Relaxed structures from a DFT study of these cases:
- a 2-atom Ag cluster on Si(100)-(2×1), with one H on each dimer atom
- a single Ag adatom on Si(100)-(2×1), with one H on each dimer atom
- a 3-atom Ag cluster on Si(100)-(2×1), with one H on each dimer atom
- a 4-atom Ag cluster on Si(100)-(2×1), with one H on each dimer atom
- a 5-atom Ag cluster on Si(100)-(2×1), with one H on each dimer atom
- a 6-atom Ag cluster on Si(100)-(2×1), with one H on each dimer atom

They can include metastable forms and reference structures, such as a clean host or a free molecule. Learned potentials proposed many of the starting structures, and made any amorphous part.

A slab (Ag5H24Si56, net moment 1 μB), relaxed in r2SCAN+rVV10 with the first 32 atoms held:
85
Lattice="10.8715 0 0 0 10.8715 0 0 0 28.8" pbc="T T F"
H 0.804 0.807 2.006
H 6.238 0.805 2
H 1.911 1.913 2.006
H 7.349 1.916 2
H 3.522 3.525 2.006
H 8.956 3.523 2
H 4.629 4.631 2.006
H 10.066 4.633 2
H 0.802 6.241 2
H 6.24 6.243 2.006
H 7.347 7.349 2.006
H 1.913 7.351 2
H 3.52 8.959 2
H 8.958 8.961 2.006
H 4.631 10.069 2
H 10.064 10.067 2.006
Si -0.001 0.001 2.928
Si 5.434 0.001 2.928
Si 2.716 2.719 2.928
Si 8.152 2.719 2.928
Si -0.001 5.437 2.928
Si 5.434 5.437 2.928
Si 2.716 8.155 2.928
Si 8.152 8.155 2.928
Si 4.076 1.36 4.287
Si 9.511 1.36 4.287
Si 1.358 4.078 4.287
Si 6.793 4.078 4.287
Si 4.076 6.796 4.287
Si 9.511 6.796 4.287
Si 1.358 9.514 4.287
Si 6.793 9.514 4.287
Si 8.129 0.019 5.644
Si 5.452 2.696 5.644
Si 10.853 2.735 5.643
Si 8.168 5.419 5.643
Si 2.701 5.457 5.639
Si 0.018 8.139 5.639
Si 5.416 8.176 5.64
Si 2.738 10.854 5.64
Si 1.363 1.355 6.929
Si 4.077 4.078 6.926
Si 6.788 6.801 6.929
Si 9.511 9.515 6.926
Si 6.773 1.34 7.077
Si 9.508 4.075 7.066
Si 1.376 6.814 7.054
Si 4.08 9.518 7.063
Si 2.717 2.723 8.237
Si 5.422 5.447 8.244
Si 8.155 8.156 8.237
Si 0.009 10.861 8.244
Si 8.135 2.702 8.443
Si 0.013 5.451 8.427
Si 2.733 8.171 8.454
Si 5.42 10.858 8.502
Si 9.582 1.307 9.687
Si 1.418 4.029 9.679
Si 6.74 4.148 9.688
Si 9.461 6.857 9.679
Si 3.985 1.431 9.754
Si 4.137 6.755 9.772
Si 6.864 9.424 9.756
Si 1.316 9.575 9.772
Si 2.113 0.595 10.943
Si 0.444 2.297 10.902
Si 4.905 3.309 10.883
Si 3.173 4.944 10.929
Si 7.729 5.883 10.903
Si 6.027 7.553 10.944
Si 10.377 8.61 10.929
Si 8.743 10.343 10.882
Ag 2.614 8.052 11.522
H 0.055 2.677 12.294
H 8.11 5.495 12.294
H 2.372 0.302 12.401
Ag 4.703 1.13 12.366
H 5.278 3.037 12.36
H 2.813 5.22 12.355
H 5.732 7.814 12.402
H 10.653 8.251 12.355
Ag 6.573 10.167 12.378
H 8.477 10.719 12.362
Ag 4.125 9.547 13.273
Ag 2.351 7.787 14.153

A slab (Ag5H24Si56, net moment 1 μB), relaxed in r2SCAN+rVV10 with the first 32 atoms held:
85
Lattice="10.8715 0 0 0 10.8715 0 0 0 28.8" pbc="T T F"
H 0.804 0.807 2.006
H 6.238 0.805 2
H 1.911 1.913 2.006
H 7.349 1.916 2
H 3.522 3.525 2.006
H 8.956 3.523 2
H 4.629 4.631 2.006
H 10.066 4.633 2
H 0.802 6.241 2
H 6.24 6.243 2.006
H 7.347 7.349 2.006
H 1.913 7.351 2
H 3.52 8.959 2
H 8.958 8.961 2.006
H 4.631 10.069 2
H 10.064 10.067 2.006
Si -0.001 0.001 2.928
Si 5.434 0.001 2.928
Si 2.716 2.719 2.928
Si 8.152 2.719 2.928
Si -0.001 5.437 2.928
Si 5.434 5.437 2.928
Si 2.716 8.155 2.928
Si 8.152 8.155 2.928
Si 4.076 1.36 4.287
Si 9.511 1.36 4.287
Si 1.358 4.078 4.287
Si 6.793 4.078 4.287
Si 4.076 6.796 4.287
Si 9.511 6.796 4.287
Si 1.358 9.514 4.287
Si 6.793 9.514 4.287
Si 8.13 0.019 5.645
Si 5.452 2.696 5.644
Si 10.851 2.736 5.642
Si 8.168 5.421 5.645
Si 2.701 5.458 5.639
Si 0.017 8.14 5.64
Si 5.417 8.174 5.641
Si 2.741 10.852 5.64
Si 1.363 1.354 6.924
Si 4.079 4.081 6.926
Si 6.787 6.8 6.935
Si 9.51 9.514 6.93
Si 6.774 1.341 7.077
Si 9.507 4.076 7.066
Si 1.376 6.816 7.053
Si 4.082 9.514 7.063
Si 2.708 2.729 8.23
Si 8.146 8.164 8.245
Si 0.015 10.857 8.244
Si 5.42 5.447 8.254
Si 8.132 2.705 8.445
Si 0.009 5.456 8.426
Si 2.736 8.168 8.457
Si 5.423 10.855 8.501
Si 9.585 1.308 9.679
Si 3.98 1.433 9.731
Si 1.418 4.037 9.677
Si 6.734 4.144 9.701
Si 9.453 6.857 9.679
Si 4.137 6.756 9.784
Si 6.86 9.431 9.779
Si 1.321 9.568 9.779
Si 2.102 0.604 10.934
Si 0.44 2.307 10.898
Si 4.899 3.289 10.892
Si 3.177 4.938 10.935
Si 7.723 5.885 10.911
Si 10.377 8.605 10.931
Si 8.753 10.347 10.879
Si 6.023 7.561 10.957
Ag 2.575 8.052 11.546
Ag 4.54 1.032 12.324
H 0.051 2.68 12.291
H 8.113 5.502 12.301
H 2.369 0.332 12.401
H 5.248 2.975 12.357
H 2.81 5.21 12.359
H 5.718 7.817 12.414
H 10.645 8.251 12.36
Ag 6.653 10.364 12.437
H 8.541 10.741 12.371
Ag 4.282 9.398 13.24
Ag 2.438 7.739 14.179

A slab (Ag5H24Si56), relaxed in PBEsol with the first 32 atoms held:
85
Lattice="10.8715 0 0 0 10.8715 0 0 0 28.8" pbc="T T F"
H 0.804 0.807 2.006
H 6.238 0.805 2
H 1.911 1.913 2.006
H 7.349 1.916 2
H 3.522 3.525 2.006
H 8.956 3.523 2
H 4.629 4.631 2.006
H 10.066 4.633 2
H 0.802 6.241 2
H 6.24 6.243 2.006
H 7.347 7.349 2.006
H 1.913 7.351 2
H 3.52 8.959 2
H 8.958 8.961 2.006
H 4.631 10.069 2
H 10.064 10.067 2.006
Si -0.001 0.001 2.928
Si 5.434 0.001 2.928
Si 2.716 2.719 2.928
Si 8.152 2.719 2.928
Si -0.001 5.437 2.928
Si 5.434 5.437 2.928
Si 2.716 8.155 2.928
Si 8.152 8.155 2.928
Si 4.076 1.36 4.287
Si 9.511 1.36 4.287
Si 1.358 4.078 4.287
Si 6.793 4.078 4.287
Si 4.076 6.796 4.287
Si 9.511 6.796 4.287
Si 1.358 9.514 4.287
Si 6.793 9.514 4.287
Si 8.13 0.018 5.636
Si 5.448 2.698 5.636
Si 10.848 2.741 5.63
Si 8.165 5.424 5.635
Si 2.7 5.459 5.635
Si 0.019 8.141 5.635
Si 5.423 8.167 5.636
Si 2.745 10.845 5.631
Si 1.363 1.355 6.897
Si 4.08 4.085 6.921
Si 6.792 6.797 6.938
Si 9.505 9.509 6.92
Si 9.505 4.084 7.047
Si 6.768 1.339 7.054
Si 1.379 6.821 7.054
Si 4.086 9.504 7.053
Si 10.868 0.014 8.192
Si 2.704 2.721 8.192
Si 5.423 5.442 8.234
Si 8.147 8.166 8.234
Si 8.121 2.72 8.4
Si 10.87 5.468 8.4
Si 2.747 8.16 8.459
Si 5.43 10.842 8.46
Si 9.572 1.331 9.621
Si 1.386 4.018 9.621
Si 3.994 1.421 9.67
Si 6.744 4.149 9.674
Si 9.441 6.845 9.674
Si 1.297 9.595 9.67
Si 4.15 6.735 9.754
Si 6.854 9.439 9.754
Si 2.071 0.647 10.835
Si 0.404 2.314 10.844
Si 4.934 3.244 10.836
Si 3.204 4.841 10.807
Si 10.345 8.656 10.836
Si 8.748 10.385 10.807
Si 7.705 5.885 10.888
Si 6.024 7.566 10.909
Ag 4.446 0.974 12.195
Ag 1.743 9.143 12.194
H 0.031 2.687 12.254
H 5.217 2.899 12.325
H 2.809 5.038 12.334
H 8.088 5.502 12.292
Ag 3.091 6.898 12.3
H 10.69 8.372 12.325
Ag 6.691 10.498 12.299
H 8.551 10.78 12.334
H 2.312 0.405 12.373
H 5.784 7.805 12.43
Ag 4.379 9.21 12.677

A slab (Ag5H24Si56), relaxed in rev-vdW-DF2 with the first 32 atoms held:
85
Lattice="10.8715 0 0 0 10.8715 0 0 0 28.8" pbc="T T F"
H 0.804 0.807 2.006
H 6.238 0.805 2
H 1.911 1.913 2.006
H 7.349 1.916 2
H 3.522 3.525 2.006
H 8.956 3.523 2
H 4.629 4.631 2.006
H 10.066 4.633 2
H 0.802 6.241 2
H 6.24 6.243 2.006
H 7.347 7.349 2.006
H 1.913 7.351 2
H 3.52 8.959 2
H 8.958 8.961 2.006
H 4.631 10.069 2
H 10.064 10.067 2.006
Si -0.001 0.001 2.928
Si 5.434 0.001 2.928
Si 2.716 2.719 2.928
Si 8.152 2.719 2.928
Si -0.001 5.437 2.928
Si 5.434 5.437 2.928
Si 2.716 8.155 2.928
Si 8.152 8.155 2.928
Si 4.076 1.36 4.287
Si 9.511 1.36 4.287
Si 1.358 4.078 4.287
Si 6.793 4.078 4.287
Si 4.076 6.796 4.287
Si 9.511 6.796 4.287
Si 1.358 9.514 4.287
Si 6.793 9.514 4.287
Si 8.13 0.017 5.649
Si 5.447 2.697 5.649
Si 10.855 2.735 5.644
Si 8.165 5.424 5.647
Si 2.702 5.459 5.649
Si 0.02 8.142 5.648
Si 5.416 8.174 5.65
Si 2.743 10.847 5.65
Si 1.365 1.353 6.937
Si 4.079 4.082 6.944
Si 6.787 6.802 6.949
Si 9.507 9.511 6.944
Si 6.764 1.334 7.08
Si 9.509 4.08 7.064
Si 1.383 6.825 7.08
Si 4.082 9.508 7.094
Si 10.869 0.005 8.24
Si 2.713 2.72 8.24
Si 5.423 5.447 8.256
Si 8.142 8.166 8.256
Si 8.127 2.712 8.428
Si 0.006 5.462 8.428
Si 2.742 8.162 8.516
Si 5.427 10.848 8.517
Si 9.564 1.324 9.676
Si 1.394 4.025 9.676
Si 6.751 4.15 9.695
Si 9.44 6.839 9.695
Si 3.996 1.429 9.755
Si 4.162 6.732 9.801
Si 6.857 9.428 9.801
Si 1.289 9.593 9.754
Si 2.065 0.653 10.907
Si 0.388 2.33 10.906
Si 4.95 3.268 10.892
Si 3.205 4.868 10.882
Si 7.727 5.863 10.932
Si 10.322 8.64 10.892
Si 8.722 10.385 10.882
Si 6.04 7.55 10.963
H 0.004 2.714 12.309
H 8.126 5.463 12.326
H 2.288 0.427 12.427
Ag 4.494 0.987 12.376
H 5.287 2.985 12.367
H 2.81 4.99 12.402
H 10.604 8.302 12.367
Ag 1.731 9.093 12.376
H 8.598 10.78 12.401
H 5.782 7.806 12.453
Ag 3.092 6.858 12.631
Ag 6.73 10.498 12.628
Ag 4.346 9.243 13.039

A slab (Ag5H24Si56), relaxed in PBEsol with the first 32 atoms held:
85
Lattice="10.8715 0 0 0 10.8715 0 0 0 28.8" pbc="T T F"
H 0.804 0.807 2.006
H 6.238 0.805 2
H 1.911 1.913 2.006
H 7.349 1.916 2
H 3.522 3.525 2.006
H 8.956 3.523 2
H 4.629 4.631 2.006
H 10.066 4.633 2
H 0.802 6.241 2
H 6.24 6.243 2.006
H 7.347 7.349 2.006
H 1.913 7.351 2
H 3.52 8.959 2
H 8.958 8.961 2.006
H 4.631 10.069 2
H 10.064 10.067 2.006
Si -0.001 0.001 2.928
Si 5.434 0.001 2.928
Si 2.716 2.719 2.928
Si 8.152 2.719 2.928
Si -0.001 5.437 2.928
Si 5.434 5.437 2.928
Si 2.716 8.155 2.928
Si 8.152 8.155 2.928
Si 4.076 1.36 4.287
Si 9.511 1.36 4.287
Si 1.358 4.078 4.287
Si 6.793 4.078 4.287
Si 4.076 6.796 4.287
Si 9.511 6.796 4.287
Si 1.358 9.514 4.287
Si 6.793 9.514 4.287
Si 8.127 0.021 5.635
Si 5.454 2.693 5.635
Si 10.85 2.74 5.634
Si 8.172 5.417 5.635
Si 2.701 5.459 5.636
Si 0.021 8.139 5.636
Si 5.414 8.174 5.638
Si 2.737 10.852 5.637
Si 1.363 1.363 6.916
Si 4.074 4.07 6.913
Si 6.796 6.801 6.918
Si 9.503 9.512 6.914
Si 6.776 1.343 7.064
Si 9.509 4.076 7.058
Si 1.373 6.812 7.054
Si 4.082 9.52 7.06
Si 10.851 0.016 8.199
Si 2.712 2.725 8.216
Si 5.45 5.416 8.2
Si 8.157 8.152 8.218
Si 8.138 2.705 8.425
Si 0.011 5.45 8.415
Si 2.73 8.168 8.442
Si 5.424 10.862 8.471
Si 9.584 1.323 9.676
Si 3.986 1.427 9.709
Si 1.423 4.032 9.659
Si 6.755 4.149 9.68
Si 4.198 6.71 9.71
Si 9.463 6.861 9.66
Si 6.86 9.426 9.714
Si 1.272 9.636 9.71
Si 4.909 3.301 10.835
Si 8.74 10.35 10.833
Si 2.115 0.611 10.902
Si 0.453 2.304 10.878
Si 3.189 4.934 10.889
Si 7.735 5.892 10.879
Si 6.042 7.555 10.903
Si 10.368 8.627 10.889
Ag 2.539 7.978 11.182
Ag 4.697 1.13 12.236
Ag 6.579 10.168 12.239
H 0.061 2.685 12.28
H 5.264 2.992 12.34
H 2.847 5.24 12.33
H 8.117 5.5 12.282
H 10.674 8.287 12.33
H 8.44 10.709 12.34
H 2.393 0.263 12.367
H 5.688 7.829 12.368
Ag 4.086 9.492 12.897
Ag 2.302 7.742 13.781

A slab (Ag5H24Si56, net moment 0.9 μB), relaxed in rev-vdW-DF2 with the first 32 atoms held:
85
Lattice="10.8715 0 0 0 10.8715 0 0 0 28.8" pbc="T T F"
H 0.804 0.807 2.006
H 6.238 0.805 2
H 1.911 1.913 2.006
H 7.349 1.916 2
H 3.522 3.525 2.006
H 8.956 3.523 2
H 4.629 4.631 2.006
H 10.066 4.633 2
H 0.802 6.241 2
H 6.24 6.243 2.006
H 7.347 7.349 2.006
H 1.913 7.351 2
H 3.52 8.959 2
H 8.958 8.961 2.006
H 4.631 10.069 2
H 10.064 10.067 2.006
Si -0.001 0.001 2.928
Si 5.434 0.001 2.928
Si 2.716 2.719 2.928
Si 8.152 2.719 2.928
Si -0.001 5.437 2.928
Si 5.434 5.437 2.928
Si 2.716 8.155 2.928
Si 8.152 8.155 2.928
Si 4.076 1.36 4.287
Si 9.511 1.36 4.287
Si 1.358 4.078 4.287
Si 6.793 4.078 4.287
Si 4.076 6.796 4.287
Si 9.511 6.796 4.287
Si 1.358 9.514 4.287
Si 6.793 9.514 4.287
Si 2.702 5.455 5.647
Si 0.016 8.14 5.648
Si 5.417 8.176 5.649
Si 2.739 10.854 5.649
Si 8.13 0.018 5.656
Si 5.452 2.697 5.656
Si 10.854 2.733 5.654
Si 8.166 5.421 5.655
Si 4.078 4.081 6.949
Si 1.364 1.351 6.951
Si 6.785 6.803 6.954
Si 9.514 9.515 6.951
Si 6.772 1.338 7.096
Si 9.507 4.074 7.08
Si 1.377 6.815 7.063
Si 4.083 9.52 7.077
Si 2.718 2.721 8.267
Si 5.413 5.457 8.284
Si 8.153 8.158 8.272
Si 0.021 10.851 8.282
Si 0.013 5.452 8.444
Si 8.135 2.701 8.467
Si 2.735 8.171 8.471
Si 5.42 10.857 8.534
Si 9.585 1.308 9.721
Si 1.413 4.031 9.711
Si 6.74 4.149 9.723
Si 9.463 6.851 9.712
Si 3.986 1.431 9.797
Si 4.12 6.774 9.823
Si 6.864 9.425 9.802
Si 1.338 9.557 9.822
Si 4.9 3.316 10.927
Si 8.755 10.338 10.924
Si 2.117 0.592 10.995
Si 0.442 2.3 10.951
Si 3.159 4.953 10.976
Si 7.732 5.879 10.952
Si 6.025 7.555 10.998
Si 10.388 8.596 10.976
Ag 2.627 8.068 11.686
H 0.045 2.688 12.348
H 8.122 5.481 12.349
H 5.282 3.067 12.418
H 2.79 5.215 12.411
H 10.651 8.229 12.411
H 8.516 10.724 12.418
H 2.379 0.3 12.46
Ag 4.728 1.16 12.476
H 5.729 7.815 12.462
Ag 6.613 10.19 12.483
Ag 4.17 9.58 13.448
Ag 2.385 7.814 14.366

A slab (Ag6H24Si56), relaxed in r2SCAN+rVV10 with the first 32 atoms held:
86
Lattice="10.8715 0 0 0 10.8715 0 0 0 28.8" pbc="T T F"
H 0.804 0.807 2.006
H 6.238 0.805 2
H 1.911 1.913 2.006
H 7.349 1.916 2
H 3.522 3.525 2.006
H 8.956 3.523 2
H 4.629 4.631 2.006
H 10.066 4.633 2
H 0.802 6.241 2
H 6.24 6.243 2.006
H 7.347 7.349 2.006
H 1.913 7.351 2
H 3.52 8.959 2
H 8.958 8.961 2.006
H 4.631 10.069 2
H 10.064 10.067 2.006
Si -0.001 0.001 2.928
Si 5.434 0.001 2.928
Si 2.716 2.719 2.928
Si 8.152 2.719 2.928
Si -0.001 5.437 2.928
Si 5.434 5.437 2.928
Si 2.716 8.155 2.928
Si 8.152 8.155 2.928
Si 4.076 1.36 4.287
Si 9.511 1.36 4.287
Si 1.358 4.078 4.287
Si 6.793 4.078 4.287
Si 4.076 6.796 4.287
Si 9.511 6.796 4.287
Si 1.358 9.514 4.287
Si 6.793 9.514 4.287
Si 8.139 0.025 5.645
Si 5.458 2.704 5.645
Si 10.842 2.743 5.647
Si 2.697 5.448 5.646
Si 8.17 5.414 5.645
Si 0.013 8.135 5.646
Si 5.429 8.165 5.629
Si 2.727 10.866 5.626
Si 1.361 1.376 6.924
Si 4.074 4.071 6.937
Si 6.806 6.798 6.932
Si 9.504 9.509 6.936
Si 4.097 9.536 7.004
Si 6.815 1.38 7.067
Si 9.485 4.062 7.086
Si 1.34 6.776 7.065
Si 5.438 5.439 8.247
Si 0.016 10.87 8.238
Si 2.753 2.679 8.269
Si 8.138 8.169 8.274
Si 5.456 0.013 8.417
Si 2.744 8.166 8.37
Si 8.141 2.723 8.541
Si 10.84 5.413 8.478
Si 1.382 9.577 9.639
Si 1.423 3.999 9.698
Si 4.144 6.8 9.654
Si 9.439 6.848 9.746
Si 9.606 1.282 9.76
Si 4.115 1.392 9.784
Si 6.713 4.181 9.794
Si 6.827 9.517 9.768
Si 3.215 5.029 10.847
Si 10.475 8.672 10.83
Si 2.34 0.408 10.924
Si 0.647 2.078 10.916
Si 4.839 3.294 10.933
Si 5.865 7.743 10.933
Si 8.722 10.267 10.918
Si 7.555 6.054 10.951
Ag 6.149 0.655 11.426
H 2.637 0.007 12.33
Ag 8.852 1.615 12.333
Ag 0.918 4.428 12.289
H 2.886 5.359 12.301
H 5.46 8.072 12.331
H 10.847 8.471 12.328
H 0.406 2.315 12.414
H 7.799 5.78 12.427
H 8.587 10.426 12.44
H 4.852 3.159 12.489
Ag 10.384 6.612 12.494
Ag 6.734 3.068 12.746
Ag 9.182 4.224 12.965

A slab (Ag6H24Si56), relaxed in r2SCAN+rVV10 with the first 32 atoms held:
86
Lattice="10.8715 0 0 0 10.8715 0 0 0 28.8" pbc="T T F"
H 0.804 0.807 2.006
H 6.238 0.805 2
H 1.911 1.913 2.006
H 7.349 1.916 2
H 3.522 3.525 2.006
H 8.956 3.523 2
H 4.629 4.631 2.006
H 10.066 4.633 2
H 0.802 6.241 2
H 6.24 6.243 2.006
H 7.347 7.349 2.006
H 1.913 7.351 2
H 3.52 8.959 2
H 8.958 8.961 2.006
H 4.631 10.069 2
H 10.064 10.067 2.006
Si -0.001 0.001 2.928
Si 5.434 0.001 2.928
Si 2.716 2.719 2.928
Si 8.152 2.719 2.928
Si -0.001 5.437 2.928
Si 5.434 5.437 2.928
Si 2.716 8.155 2.928
Si 8.152 8.155 2.928
Si 4.076 1.36 4.287
Si 9.511 1.36 4.287
Si 1.358 4.078 4.287
Si 6.793 4.078 4.287
Si 4.076 6.796 4.287
Si 9.511 6.796 4.287
Si 1.358 9.514 4.287
Si 6.793 9.514 4.287
Si 8.134 0.021 5.649
Si 5.455 2.698 5.649
Si 10.857 2.744 5.644
Si 8.179 5.421 5.645
Si 5.41 8.168 5.637
Si 2.729 10.85 5.64
Si 2.697 5.455 5.651
Si 0.018 8.135 5.652
Si 1.353 1.357 6.923
Si 4.085 4.084 6.937
Si 6.79 6.793 6.917
Si 9.521 9.526 6.939
Si 6.787 1.352 7.082
Si 9.529 4.09 7.077
Si 1.359 6.797 7.083
Si 4.038 9.476 7.055
Si 2.735 2.694 8.24
Si 8.128 8.173 8.235
Si 0.015 0.006 8.27
Si 5.438 5.452 8.257
Si 8.172 2.737 8.446
Si 5.394 10.828 8.432
Si 0.017 5.454 8.519
Si 2.692 8.134 8.519
Si 9.563 1.31 9.698
Si 3.997 1.363 9.698
Si 6.75 4.143 9.69
Si 6.799 9.43 9.7
Si 1.46 3.959 9.782
Si 4.116 6.709 9.799
Si 9.38 6.89 9.767
Si 1.264 9.536 9.824
Si 5.039 3.085 10.875
Si 8.515 10.465 10.894
Si 2.222 0.48 10.989
Si 0.488 2.173 10.961
Si 3.358 4.805 10.953
Si 7.606 5.931 10.971
Ag 0.844 6.312 10.995
Si 5.91 7.654 10.981
Si 10.217 8.769 10.963
Ag 2.486 8.299 12.005
H 5.414 2.723 12.276
H 8.146 10.851 12.29
H 2.63 0.166 12.4
H 0.091 2.587 12.382
H 8.014 5.549 12.363
H 5.56 8.06 12.379
H 3.471 4.837 12.516
H 10.306 8.72 12.51
Ag 10.686 4.604 12.912
Ag 2.263 5.88 13.383
Ag 0.038 7.246 13.553
Ag 2.299 8.188 14.777

A slab (Ag6H24Si56), relaxed in r2SCAN+rVV10 with the first 32 atoms held:
86
Lattice="10.8715 0 0 0 10.8715 0 0 0 28.8" pbc="T T F"
H 0.804 0.807 2.006
H 6.238 0.805 2
H 1.911 1.913 2.006
H 7.349 1.916 2
H 3.522 3.525 2.006
H 8.956 3.523 2
H 4.629 4.631 2.006
H 10.066 4.633 2
H 0.802 6.241 2
H 6.24 6.243 2.006
H 7.347 7.349 2.006
H 1.913 7.351 2
H 3.52 8.959 2
H 8.958 8.961 2.006
H 4.631 10.069 2
H 10.064 10.067 2.006
Si -0.001 0.001 2.928
Si 5.434 0.001 2.928
Si 2.716 2.719 2.928
Si 8.152 2.719 2.928
Si -0.001 5.437 2.928
Si 5.434 5.437 2.928
Si 2.716 8.155 2.928
Si 8.152 8.155 2.928
Si 4.076 1.36 4.287
Si 9.511 1.36 4.287
Si 1.358 4.078 4.287
Si 6.793 4.078 4.287
Si 4.076 6.796 4.287
Si 9.511 6.796 4.287
Si 1.358 9.514 4.287
Si 6.793 9.514 4.287
Si 10.847 2.735 5.645
Si 8.168 5.409 5.642
Si 2.694 5.46 5.648
Si 0.019 8.134 5.65
Si 5.418 8.178 5.646
Si 2.745 10.857 5.642
Si 8.132 0.021 5.653
Si 5.454 2.7 5.654
Si 1.366 1.362 6.921
Si 4.072 4.082 6.934
Si 6.792 6.787 6.921
Si 9.512 9.514 6.934
Si 6.793 1.36 7.09
Si 9.494 4.062 7.074
Si 1.357 6.796 7.086
Si 4.091 9.531 7.074
Si 0.019 0 8.24
Si 8.154 8.134 8.24
Si 2.697 2.738 8.254
Si 5.416 5.456 8.255
Si 5.441 0.018 8.51
Si 8.135 2.712 8.51
Si 10.842 5.42 8.457
Si 2.734 8.182 8.457
Si 1.385 4.02 9.719
Si 4.133 6.769 9.72
Si 9.441 6.838 9.709
Si 1.316 9.585 9.709
Si 9.592 1.262 9.762
Si 3.988 1.468 9.778
Si 6.686 4.164 9.779
Si 6.892 9.433 9.762
Si 3.111 5.042 10.917
Si 10.441 8.584 10.904
Si 2.209 0.493 10.972
Si 0.517 2.204 10.964
Si 4.806 3.347 10.988
Si 7.662 5.944 10.972
Si 5.95 7.635 10.963
Si 8.745 10.28 10.953
Ag 5.726 0.375 11.399
Ag 7.785 2.437 11.412
H 2.724 5.43 12.308
H 10.815 8.21 12.303
H 2.564 0.121 12.375
H 0.152 2.57 12.396
H 5.039 3.114 12.449
H 8.034 5.591 12.375
H 5.584 8 12.397
H 8.532 10.494 12.421
Ag 6.114 9.717 13.643
Ag 6.674 1.471 13.667
Ag 9.299 2.032 13.663
Ag 8.254 10.753 15.089

A slab (Ag6H24Si56), relaxed in r2SCAN+rVV10 with the first 32 atoms held:
86
Lattice="10.8715 0 0 0 10.8715 0 0 0 28.8" pbc="T T F"
H 0.804 0.807 2.006
H 6.238 0.805 2
H 1.911 1.913 2.006
H 7.349 1.916 2
H 3.522 3.525 2.006
H 8.956 3.523 2
H 4.629 4.631 2.006
H 10.066 4.633 2
H 0.802 6.241 2
H 6.24 6.243 2.006
H 7.347 7.349 2.006
H 1.913 7.351 2
H 3.52 8.959 2
H 8.958 8.961 2.006
H 4.631 10.069 2
H 10.064 10.067 2.006
Si -0.001 0.001 2.928
Si 5.434 0.001 2.928
Si 2.716 2.719 2.928
Si 8.152 2.719 2.928
Si -0.001 5.437 2.928
Si 5.434 5.437 2.928
Si 2.716 8.155 2.928
Si 8.152 8.155 2.928
Si 4.076 1.36 4.287
Si 9.511 1.36 4.287
Si 1.358 4.078 4.287
Si 6.793 4.078 4.287
Si 4.076 6.796 4.287
Si 9.511 6.796 4.287
Si 1.358 9.514 4.287
Si 6.793 9.514 4.287
Si 8.129 0.024 5.645
Si 10.847 2.737 5.644
Si 8.169 5.412 5.644
Si 2.702 5.452 5.649
Si 0.017 8.137 5.649
Si 5.417 8.178 5.644
Si 2.741 10.856 5.644
Si 5.455 2.698 5.652
Si 1.358 1.36 6.922
Si 4.079 4.074 6.943
Si 6.793 6.795 6.922
Si 9.505 9.52 6.928
Si 6.794 1.359 7.084
Si 9.489 4.055 7.075
Si 1.361 6.792 7.074
Si 4.098 9.536 7.075
Si 10.86 0.018 8.243
Si 8.136 8.165 8.243
Si 2.711 2.711 8.258
Si 5.443 5.443 8.257
Si 10.856 5.413 8.446
Si 2.74 8.169 8.445
Si 5.453 0.015 8.515
Si 8.138 2.701 8.514
Si 1.399 4.006 9.711
Si 4.147 6.754 9.71
Si 9.454 6.856 9.674
Si 1.297 9.571 9.673
Si 9.57 1.28 9.788
Si 4.022 1.44 9.79
Si 6.713 4.131 9.789
Si 6.874 9.454 9.787
Si 2.167 0.49 10.919
Si 3.14 5.013 10.91
Si 7.662 5.987 10.92
Si 10.427 8.598 10.895
Si 0.494 2.229 10.975
Si 4.836 3.318 10.983
Si 5.924 7.66 10.974
Si 8.732 10.293 10.973
Ag 6.745 1.395 11.857
Ag 8.311 3.567 12.088
Ag 4.57 10.712 12.124
H 2.766 5.388 12.307
H 10.81 8.215 12.288
H 2.497 0.062 12.353
H 0.186 2.582 12.396
H 5.061 3.094 12.447
H 8.09 5.656 12.353
H 5.569 7.97 12.394
H 8.545 10.479 12.452
Ag 8.42 1.697 13.998
Ag 6.462 10.611 14.014
Ag 8.283 10.763 15.937
